Relaxed structures from a DFT study of gaseous MoCp2(NH2)2; name: diamidobis(cyclopentadienyl)molybdenum

They can include metastable forms and fragments. An ion may have rearranged or come apart. Learned potentials proposed many of the starting structures.

The neutral form of MoCp2(NH2)2 (10 C, 14 H, 1 Mo and 2 N atoms, singlet), relaxed in ωB97X-D3(BJ):
27
pbc="F F F"
Mo 0.057 0.012 -0.109
C 2.214 0.295 0.81
C 1.22 0.839 1.68
C 0.426 -0.263 2.117
C 0.893 -1.459 1.48
C 2.023 -1.095 0.707
H 2.965 0.863 0.268
H 1.145 1.872 2.012
H -0.36 -0.208 2.863
H 0.501 -2.465 1.614
H 2.565 -1.751 0.033
C -1.823 1.139 -1.083
C -1.888 -0.224 -1.423
C -1.991 -0.998 -0.227
C -2.002 -0.065 0.852
C -1.851 1.26 0.328
H -1.635 1.948 -1.783
H -1.815 -0.619 -2.432
H -2.129 -2.076 -0.162
H -2.163 -0.319 1.895
H -1.828 2.188 0.897
N 0.873 1.433 -1.372
H 1.662 1.082 -1.902
H 1.161 2.295 -0.925
N 0.758 -1.097 -1.708
H 0.306 -1.993 -1.844
H 0.717 -0.594 -2.586

The cation of MoCp2(NH2)2 (10 C, 14 H, 1 Mo and 2 N atoms, charge +1, doublet), relaxed in ωB97X-D3(BJ):
27
pbc="F F F"
Mo 0.074 0.241 0.027
C 1.928 1.054 1.108
C 0.776 1.618 1.749
C 0.037 0.565 2.336
C 0.736 -0.653 2.063
C 1.905 -0.348 1.321
H 2.701 1.602 0.57
H 0.503 2.672 1.768
H -0.882 0.667 2.912
H 0.429 -1.648 2.383
H 2.643 -1.067 0.965
C -1.437 -0.045 -1.626
C -0.688 -1.361 -1.755
C -0.798 -1.795 -0.302
C -1.772 -1.037 0.393
C -2.174 0.051 -0.433
H -1.523 0.654 -2.458
H -0.99 -2.069 -2.549
H -0.351 -2.717 0.074
H -2.148 -1.237 1.396
H -2.89 0.829 -0.169
N 0.268 1.956 -1.004
H -0.377 2.296 -1.699
H 0.956 2.669 -0.811
N 0.732 -0.903 -1.835
H 1.403 -1.66 -1.771
H 0.938 -0.336 -2.652

The anion of MoCp2(NH2)2 (10 C, 14 H, 1 Mo and 2 N atoms, charge -1, doublet), relaxed in ωB97X-D3(BJ):
27
pbc="F F F"
Mo 0.279 0.029 -0.307
C 2.312 -0.056 0.656
C 1.635 1.037 1.294
C 0.609 0.484 2.11
C 0.615 -0.916 1.95
C 1.652 -1.267 1.04
H 3.138 0.02 -0.049
H 1.895 2.092 1.215
H -0.119 1.053 2.688
H -0.105 -1.607 2.388
H 1.916 -2.272 0.713
C -1.859 1.195 -0.431
C -1.717 0.122 -1.361
C -1.874 -1.097 -0.631
C -2.318 -0.756 0.692
C -2.306 0.633 0.814
H -1.799 2.255 -0.678
H -1.486 0.224 -2.42
H -1.841 -2.101 -1.055
H -2.515 -1.469 1.496
H -2.496 1.197 1.731
N 0.938 1.467 -1.661
H 1.721 1.174 -2.239
H 1.174 2.377 -1.281
N 1.008 -1.126 -1.883
H 0.567 -2.032 -2.003
H 0.976 -0.659 -2.785
